Relaxed structures from a DFT study of As on Si's site next to C on Si's site in SiO2 (P3221)

They can include metastable forms, forms that only their symmetry keeps from distorting, and reference structures, such as a clean host or a free molecule. Many lattices were held, and may come from another functional. Learned potentials proposed many of the starting structures, and made any amorphous part.

A supercell with the defect (1 As, 1 C, 96 O and 46 Si atoms, net moment 1 μB), relaxed in HSE06:
144
Lattice="-12.2981 4.2602 0 -2.4596 -12.7805 0 7.3788 4.2602 10.8321" pbc="T T T"
Si -8.587 -6.304 0.007
Si -11.033 -2.076 0.003
Si -6.086 -1.994 0.005
Si -8.493 2.314 -0.001
Si -5.926 -10.481 0.144
As -13.793 -6.483 0.081
O -2.226 -5.997 0.616
O -4.627 -1.765 0.643
O -7.029 2.541 0.64
O -9.586 -1.824 0.661
O -11.956 2.497 0.656
O -4.454 -10.2 0.818
O -12.25 -6.067 0.755
O -7.19 -6.036 0.75
O -9.716 -6.757 1.063
O -4.691 -6.78 1.088
O -12.083 -2.55 1.134
O -7.091 -2.523 1.148
O -2.142 -2.464 1.126
O -9.488 1.791 1.158
O -4.548 1.857 1.257
O -2.392 -10.578 1.752
Si -11.117 -6.54 1.817
Si -6.095 -6.514 1.827
Si -1.24 -6.539 1.775
Si -8.544 -2.29 1.797
Si -3.575 -2.175 1.794
Si -10.952 1.965 1.806
Si -6.047 2.049 1.827
C -3.753 -10.562 1.972
O -1.839 -7.897 2.395
O -11.473 0.555 2.39
O -6.581 0.658 2.441
O -1.71 0.966 2.375
O -11.557 -7.931 2.49
O -6.586 -7.87 2.54
O -9.05 -3.67 2.452
O -4.063 -3.514 2.537
O -3.436 -0.953 2.835
O -5.922 -5.357 2.929
O -1.114 -5.41 2.926
O -8.445 -1.146 2.929
O -3.933 -9.607 2.964
O -10.958 -5.407 2.954
O 1.396 -1.219 3.009
O -6.029 3.162 2.995
Si -2.754 -8.586 3.529
Si -0.157 -4.272 3.546
Si -2.533 0.179 3.537
Si -10.015 -4.27 3.595
Si -5.012 -4.232 3.622
Si -7.511 -0.009 3.581
Si -7.553 -8.495 3.669
Si -9.978 4.187 3.667
O -1.051 -3.069 4.133
O -10.951 -3.111 4.204
O -8.503 -7.356 4.294
O -3.572 -7.419 4.279
O -6.008 -3.153 4.277
O -8.473 1.087 4.259
O -3.514 1.18 4.314
O 1.385 1.014 4.378
O -1.784 -9.283 4.611
O -1.526 -0.531 4.59
O 0.728 -4.887 4.748
O -6.564 -0.634 4.726
O -9.091 -4.861 4.777
O -4.085 -4.892 4.765
O -8.985 3.585 4.78
O -4.205 3.655 4.856
Si -1.102 -1.932 5.279
Si -3.609 -6.285 5.421
Si 1.272 -6.265 5.375
Si -8.573 -6.229 5.447
Si -6.091 -2.011 5.408
Si -8.513 2.195 5.43
Si 1.263 2.236 5.412
Si -3.619 2.291 5.473
O 0.333 -1.777 5.996
O -9.573 -1.742 6.015
O -7.119 -6.001 6.099
O -2.171 -6.043 6.11
O -4.648 -1.784 6.07
O -7.055 2.392 6.074
O -2.172 2.584 6.11
O 2.697 2.593 6.071
O -2.146 -2.397 6.412
O 0.294 -6.795 6.542
O -7.128 -2.483 6.543
O -4.646 -6.778 6.551
O 2.765 -2.526 6.589
O -4.589 1.724 6.632
O 0.275 1.808 6.612
O -7.136 6.092 6.603
Si -6.081 -6.52 7.221
Si -1.133 -6.543 7.24
Si -3.565 -2.28 7.151
Si 1.298 -2.256 7.199
Si -8.579 -2.24 7.181
Si 3.703 2.088 7.234
Si -6.055 1.945 7.255
Si -1.175 2.049 7.26
O 3.195 -7.87 7.839
O -3.955 -3.727 7.767
O -1.65 -7.928 7.88
O 0.79 -3.619 7.886
O -6.549 0.57 7.935
O -1.705 0.657 7.861
O 3.196 0.692 7.855
O -4.133 4.883 7.876
O 3.781 -5.385 8.347
O -3.491 -1.199 8.341
O 1.343 -1.1 8.325
O -0.971 -5.463 8.43
O -5.933 -5.393 8.367
O -6.015 3.106 8.372
O -1.098 3.144 8.442
O 3.793 3.189 8.42
Si -4.957 -4.242 8.933
Si -7.581 -0.013 9.03
Si -2.604 -0.037 9.004
Si 2.266 0.035 8.995
Si -5.055 4.221 9.022
Si 2.346 -8.505 9.052
Si -0.056 -4.304 9.078
Si -0.138 4.282 9.054
O -5.833 -2.947 9.355
O 3.798 -3.087 9.609
O -1.036 -3.217 9.748
O -3.573 1.043 9.699
O 1.336 1.171 9.654
O -5.973 5.348 9.7
O -1.044 5.467 9.66
O 1.533 -7.376 9.853
O -1.635 -0.669 10.125
O 5.828 3.609 10.103
O 0.95 -4.884 10.213
O -4.122 -4.824 10.193
O 3.186 -0.604 10.156
O -4.118 3.567 10.156
O 0.775 3.667 10.233
O -6.755 -0.649 10.276
Si 3.707 -1.989 10.788
Si 6.278 2.242 10.816
